Relaxed surfaces of LaSi2 (P42/mmc)

Miller indices refer to the conventional cell with roughly a = 4.3 Å, c = 13.9 Å. A slab's termination, or an adsorbate's site, needn't be the most stable one. Unless it was free, the lattice is the bulk crystal's, which may come from another functional.

A (112) slab (16 La and 32 Si atoms), relaxed in r2SCAN:
48
Lattice="6.1587 0 0 0 15.1138 0 0 0 25.0333" pbc="T T F"
Si 3.118 0.732 7.831
Si 6.12 8.289 7.831
Si 4.666 4.53 7.884
Si 4.572 12.087 7.884
La 0.065 1.856 8.363
La 1.479 5.595 8.416
La 3.014 9.413 8.363
La 1.6 13.151 8.416
Si 3.056 2.93 8.586
Si 0.023 10.486 8.586
Si 4.46 6.734 8.66
Si 4.778 14.291 8.66
Si 1.661 3.334 10.601
Si 3.081 7.108 10.63
Si 1.418 10.891 10.601
Si 6.157 14.665 10.63
La 3.135 0.626 11.127
La 4.617 4.418 11.135
La 6.103 8.182 11.127
La 4.621 11.975 11.135
Si 0.049 1.729 11.531
Si 3.031 9.286 11.531
Si 1.508 5.497 11.556
Si 1.571 13.054 11.556
Si 4.651 2.088 13.477
Si 6.11 5.856 13.502
Si 4.587 9.645 13.477
Si 3.128 13.413 13.502
La 1.541 3.167 13.898
La 3.024 6.959 13.907
La 1.538 10.724 13.898
La 0.056 14.516 13.907
Si 3.077 0.477 14.403
Si 4.497 4.251 14.432
Si 0.002 8.034 14.403
Si 4.741 11.808 14.432
Si 1.699 0.851 16.373
Si 3.103 4.655 16.447
Si 1.381 8.408 16.373
Si 6.136 12.212 16.447
La 4.68 1.99 16.617
La 4.558 9.547 16.617
La 6.094 5.728 16.67
La 3.144 13.285 16.67
Si 1.493 3.055 17.149
Si 1.587 10.612 17.149
Si 3.041 6.853 17.203
Si 0.038 14.41 17.203

A (111) slab (16 La and 32 Si atoms), relaxed in r2SCAN with the first 18 atoms held:
48
Lattice="6.1587 0 0 3.0794 14.1414 0 0 0 27.4218" pbc="T T F"
Si 7.698 11.99 11.577
La 4.619 13.136 11.833
Si 4.619 0.14 12.088
Si 3.079 8.287 12.328
La 6.159 9.433 12.584
Si 3.079 10.579 12.84
Si 1.54 4.584 13.08
La 4.619 5.73 13.335
Si 1.54 6.875 13.591
Si 6.159 0.881 13.831
La 3.079 2.027 14.087
Si 6.159 3.173 14.342
Si 4.619 11.32 14.582
La 7.698 12.465 14.838
Si 4.619 13.61 15.094
Si 6.159 7.616 15.334
La 3.079 8.762 15.589
Si 6.159 9.908 15.845
Si 6.108 2.168 7.935
La 3.093 3.305 8.197
Si 6.261 4.427 8.392
Si 4.619 12.608 8.63
Si 1.648 0.786 8.984
La 7.754 13.763 8.965
Si 6.143 8.92 9.305
La 3.057 10.097 9.663
Si 6.214 11.199 9.708
Si 4.574 5.246 9.938
La 1.491 6.373 10.398
Si 4.537 7.551 10.512
Si 3.06 1.554 10.829
La 6.174 2.681 11.133
Si 3.128 3.838 11.328
Si 4.576 3.932 16.101
La 1.538 5.073 16.287
Si 4.549 6.225 16.624
Si 3.027 0.197 16.914
La 6.163 1.375 17.033
Si 3.135 2.486 17.46
Si 7.567 10.672 17.672
La 4.538 11.82 17.712
Si 7.676 12.967 18.092
Si 3.102 7.023 18.478
La 6.122 8.122 18.512
Si 3.045 9.319 18.852
Si 1.546 3.317 19.009
La 4.687 4.477 19.15
Si 1.526 5.576 19.477

A (110) slab (16 La and 32 Si atoms), relaxed in r2SCAN:
48
Lattice="6.1587 0 0 0 13.8021 0 0 0 27.9575" pbc="T T F"
Si 4.633 5.746 7.975
Si 4.633 8.056 7.975
La 1.49 6.901 8.057
Si 3.069 2.245 9.337
Si 3.049 4.562 9.259
Si 3.049 9.24 9.259
Si 3.069 11.557 9.337
La 0.028 3.464 9.442
La 0.028 10.338 9.442
Si 4.677 1.18 10.78
Si 4.677 12.622 10.78
Si 1.604 5.723 10.896
Si 1.604 8.079 10.896
La 1.574 0 10.952
La 4.617 6.901 10.994
Si 6.1 2.274 12.417
Si 6.156 4.613 12.433
Si 6.156 9.189 12.433
Si 6.1 11.528 12.417
La 3.068 3.447 12.468
La 3.068 10.355 12.468
Si 1.507 1.18 13.924
Si 1.507 12.622 13.924
La 4.601 0 13.96
Si 4.586 5.721 14.033
La 1.521 6.901 13.997
Si 4.586 8.081 14.033
Si 3.077 2.288 15.525
La 6.147 3.454 15.489
Si 3.02 4.627 15.541
Si 3.02 9.175 15.541
La 6.147 10.348 15.489
Si 3.077 11.514 15.525
La 1.538 0 16.964
La 4.654 6.901 17.005
Si 4.684 1.178 17.062
Si 4.684 12.624 17.062
Si 1.598 5.721 17.177
Si 1.598 8.082 17.177
La 3.108 3.437 18.515
La 3.108 10.365 18.515
Si 6.148 4.656 18.621
Si 6.148 9.146 18.621
Si 6.128 2.339 18.699
Si 6.128 11.463 18.699
La 4.569 0 19.9
Si 1.554 1.155 19.982
Si 1.554 12.647 19.982

A (113) slab (20 La and 40 Si atoms), relaxed in r2SCAN with the first 21 atoms held:
60
Lattice="6.1587 0 0 3.0794 16.6084 0 0 0 28.4619" pbc="T T F"
Si 4.619 0.478 12.299
Si 7.698 11.589 12.325
La 3.079 14.337 12.312
Si 6.159 4.201 12.938
La 1.54 1.453 12.951
Si 6.159 15.313 12.965
Si 4.619 2.428 13.604
La 3.079 5.177 13.591
Si 4.619 7.925 13.578
Si 6.159 6.153 14.244
La 7.698 8.901 14.231
Si 3.079 11.649 14.218
Si 4.619 9.876 14.884
La 6.159 12.625 14.871
Si 4.619 15.373 14.858
Si 3.079 2.488 15.497
Si 3.079 13.6 15.524
La 7.698 16.348 15.51
Si 1.54 6.213 16.137
Si 1.54 0.715 16.163
La 6.159 3.464 16.15
Si 6.06 7.495 7.894
La 1.403 4.833 8.09
Si 4.481 5.706 8.451
Si 4.549 11.252 8.51
La 3.027 8.504 8.564
Si 6.19 9.585 8.936
Si 3.103 15.003 9.092
La 7.753 12.231 9.241
Si 1.536 2.189 9.658
Si 4.753 13.296 9.662
La 6.192 15.995 9.833
Si 6.135 0.389 10.297
La 4.599 3.124 10.449
Si 3.074 5.895 10.404
Si 7.585 9.63 11.001
Si 1.551 4.103 11.063
La 6.109 6.867 11.058
Si 3.021 7.882 11.671
La 4.608 10.606 11.698
Si 6.147 13.349 11.671
Si 3.105 4.452 16.804
La 4.642 7.204 16.76
Si 6.236 9.917 16.803
La 3.139 10.918 17.378
Si 7.74 13.688 17.446
Si 1.662 8.17 17.483
Si 6.235 11.852 18.123
La 4.621 14.66 18.083
Si 6.209 0.772 18.22
La 3.049 1.79 18.641
Si 7.675 15.673 18.706
Si 4.503 4.494 18.822
La 1.512 5.582 19.235
Si 6.156 2.804 19.364
Si 3.123 8.232 19.497
Si 4.733 6.557 19.923
Si 4.669 12.078 19.887
La 6.27 9.34 19.958
Si 3.206 10.337 20.511
